Relaxed crystal structures

CsBiS2 (P21/c), relaxed in r2SCAN+rVV10:
{"group": "P2_1/c", "cell": {"a": 8.412, "b": 9.378, "c": 7.171, "beta": 102.56}, "sites": [["Cs", "4e", 0.3092, 0.91, 0.218], ["Bi", "4e", 0.1538, 0.3331, 0.1423], ["S", "4e", 0.3665, 0.2834, 0.4751], ["S", "4e", -0.0281, 0.1386, 0.2283]]}

BiCuS2 (Cmc21), relaxed in r2SCAN+rVV10:
{"group": "Cmc2_1", "cell": {"a": 3.89, "b": 14.72, "c": 6.126}, "sites": [["Bi", "4a", 0, 0.175, 0.2323], ["Cu", "4a", 0, 0.5857, 0.7702], ["S", "4a", 0, 0.1594, 0.6577], ["S", "4a", 0, 0.5595, 0.1353]]}

Ba2Bi2Te2S3 (P-4m2), relaxed in r2SCAN+rVV10:
{"group": "P-4m2", "cell": {"a": 4.412, "c": 15.317}, "sites": [["S", "1a", 0, 0, 0], ["Ba", "2g", 0, 0.5, 0.1348], ["S", "2g", 0, 0.5, 0.8003], ["Bi", "2g", 0, 0.5, 0.6378], ["Te", "2g", 0, 0.5, 0.3948]]}

BaBiTeS2 (P21/c), relaxed in r2SCAN+rVV10:
{"group": "P2_1/c", "cell": {"a": 15.558, "b": 4.472, "c": 8.776, "beta": 88.84}, "sites": [["Ba", "4e", 0.1467, 0.7104, 0.14], ["Bi", "4e", 0.3683, 0.248, 0.3774], ["Te", "4e", 0.3962, 0.75, 0.1286], ["S", "4e", 0.2074, 0.245, 0.3856], ["S", "4e", -0.0008, 0.1468, 0.0936]]}

BaBiTeS2 (Cmce), relaxed in r2SCAN+rVV10:
{"group": "Cmce", "cell": {"a": 31.496, "b": 6.181, "c": 6.184}, "sites": [["Ba", "8d", 0.0696, 0, 0], ["Bi", "8d", 0.316, 0, 0], ["Te", "8d", 0.1989, 0, 0], ["S", "8d", 0.3954, 0, 0], ["S", "8f", 0, 0.1204, 0.3796]]}

Ba4Bi4Te4S7 (C2/m), relaxed in r2SCAN+rVV10:
{"group": "C2/m", "cell": {"a": 31.579, "b": 4.404, "c": 8.708, "beta": 97.96}, "sites": [["S", "2a", 0, 0, 0], ["S", "4i", 0.5001, 0, 0.3779], ["Ba", "4i", 0.0691, 0, 0.2825], ["Ba", "4i", 0.0689, 0, 0.7863], ["S", "4i", 0.6016, 0, 0.0503], ["S", "4i", 0.6042, 0, 0.5527], ["Bi", "4i", 0.6818, 0, 0.0907], ["Bi", "4i", 0.6837, 0, 0.5924], ["Te", "4i", 0.1982, 0, 0.348], ["Te", "4i", 0.1993, 0, 0.8506]]}

BaBiTeS2 (C2), relaxed in r2SCAN+rVV10:
{"group": "C2", "cell": {"a": 31.607, "b": 4.448, "c": 8.764, "beta": 97.97}, "sites": [["S", "2a", 0, 0, 0], ["S", "2b", 0, 0.6439, 0.5], ["S", "4c", 0, 0.3851, 0.2971], ["Ba", "4c", 0.071, -0.1188, 0.278], ["Ba", "4c", 0.071, -0.1188, 0.7931], ["S", "4c", 0.1037, 0.3816, 0.0519], ["S", "4c", 0.103, 0.3736, 0.5514], ["Bi", "4c", 0.1834, 0.3856, 0.0919], ["Bi", "4c", 0.1823, 0.381, 0.591], ["Te", "4c", 0.1988, -0.1389, 0.3496], ["Te", "4c", 0.1985, -0.1387, 0.8491]]}

BaBiTeS2 (Pm), relaxed in r2SCAN+rVV10:
{"group": "Pm", "cell": {"a": 4.455, "b": 8.825, "c": 15.779, "beta": 90.27}, "sites": [["S", "1a", 0, 0, 0], ["S", "2c", 0.5836, 0.3089, -0.0125], ["S", "1b", 0.3004, 0.5, -0.0154], ["Ba", "2c", 0.09, 0.2457, 0.1299], ["S", "1a", 0.5899, 0, 0.1946], ["S", "1b", 0.5952, 0.5, 0.1932], ["Bi", "1a", 0.5843, 0, 0.3522], ["Bi", "1b", 0.5885, 0.5, 0.3503], ["Te", "2c", 0.1178, 0.2505, 0.3834], ["Ba", "1a", 0.5129, 0, 0.8731], ["Ba", "1b", 0.6219, 0.5, 0.8179], ["S", "2c", 0.0911, 0.2475, 0.7783], ["Bi", "2c", 0.0873, 0.2463, 0.6206], ["Te", "1a", 0.6175, 0, 0.5863], ["Te", "1b", 0.621, 0.5, 0.5858]]}

BaBiTeS2 (P21/m), relaxed in r2SCAN+rVV10:
{"group": "P2_1/m", "cell": {"a": 4.319, "b": 4.457, "c": 15.448, "beta": 92.91}, "sites": [["Te", "2e", 0.2497, 0.25, 0.0005], ["Ba", "2e", 0.2886, 0.75, 0.1892], ["S", "2e", 0.7944, 0.25, 0.2343], ["Bi", "2e", 0.7547, 0.25, 0.4001], ["S", "2e", 0.3931, 0.75, 0.3989]]}

BaBiTeS2 (P21), relaxed in r2SCAN+rVV10:
{"group": "P2_1", "cell": {"a": 15.705, "b": 4.437, "c": 8.604, "beta": 88.88}, "sites": [["S", "2a", -0.0032, 0.165, 0.8499], ["Te", "2a", 0.0037, 0.2835, 0.3699], ["Ba", "2a", 0.1542, 0.7102, 0.8922], ["Ba", "2a", 0.1779, 0.7409, 0.3784], ["S", "2a", 0.2206, 0.2263, 0.13], ["S", "2a", 0.2219, 0.2297, 0.6335], ["Bi", "2a", 0.382, 0.2274, 0.1619], ["Bi", "2a", 0.3825, 0.2297, 0.6248], ["Te", "2a", 0.3987, 0.7296, 0.8624], ["S", "2a", 0.3893, 0.7289, 0.3544]]}
